Cs2KTeH (P4/mmm)

This crystal was built from K3TeH (Pm-3m; itself a randomly generated crystal) by replacing 66.7% of the K by Cs in an ordered pattern.

PBEsol: plane-wave DFT (Quantum ESPRESSO), gave the structure
G0W0@PBE: many-body GW (ABINIT), at the PBEsol geometry
PET-OMat-S: machine-learned potential, relaxed for itself
TPSS: meta-GGA DFT (VASP), relaxed for itself

Computing times, on virtual CPUs of a shared server
Method | k-points | One run
PBEsol (Quantum ESPRESSO) | 5×5×5 | 2.1 min on 1 CPU
TPSS (VASP) | 5×5×5 | not given
HSE06@PBE (GPAW) | 3×3×3 | not given
G0W0@PBE (ABINIT) | 2×2×2 | not given
PET-OMat-S | n/a | under 1 s on 1 CPU
One run is the wall time to compute the 5-atom cell from scratch, at fixed geometry with those k-points, plus any analysis of its bands, orbitals and charges, which differs between methods.

The G0W0@PBE gap is rough, as its k-mesh is coarse. Spin-orbit coupling is left out of the properties listed below, though the crystal holds Te.

Band gap (eV): PBEsol gives 1.55, G0W0@PBE gives 2.84, TPSS gives 1.83
Formation energy (eV/atom): PBEsol gives −0.680, PET-OMat-S gives −0.664, TPSS gives −0.703
Volume per atom (Å³): PBEsol gives 36.14, PET-OMat-S gives 39.36, TPSS gives 39.11
Bulk modulus (GPa): PBEsol gives 14
Harmonic-mean electron mass (m_e): PBEsol gives 0.439, TPSS gives 0.462
Harmonic-mean hole mass (m_e): PBEsol gives 0.55, TPSS gives 0.64
Long-wavelength refractive index: PBEsol gives 2.09
Shear modulus (GPa): PBEsol gives 9
Debye temperature from elasticity (K): PBEsol gives 153

In PBEsol the gap is indirect; the valence edge is mainly Te p. RevPBE in the program ABINIT disagrees on the volume per atom, giving 42.14 Å³.

At 0 K, PBEsol finds a vibration that is very soft or unstable.

The crystal is tetragonal (P4/mmm). Its primitive cell in extended XYZ format, in Å:
5
Lattice="5.7551 0 0 0 5.7551 0 0 0 5.4563" pbc="T T T"
H 0 0 0
Cs 0 2.878 0
Cs 2.878 0 0
K 0 0 2.728
Te 2.878 2.878 2.728

Cs has 2 H at 2.88 and 4 Te at 3.97 Å.